Relaxed crystal structures

RaSiN2 (Cmce), relaxed in r2SCAN:
{"group": "Cmce", "cell": {"a": 5.674, "b": 11.749, "c": 7.762}, "sites": [["Ra", "8f", 0, 0.3385, 0.0629], ["Si", "8f", 0, 0.0453, 0.1399], ["N", "8f", 0, 0.0998, 0.9264], ["N", "8e", 0.25, 0.0867, 0.25]]}
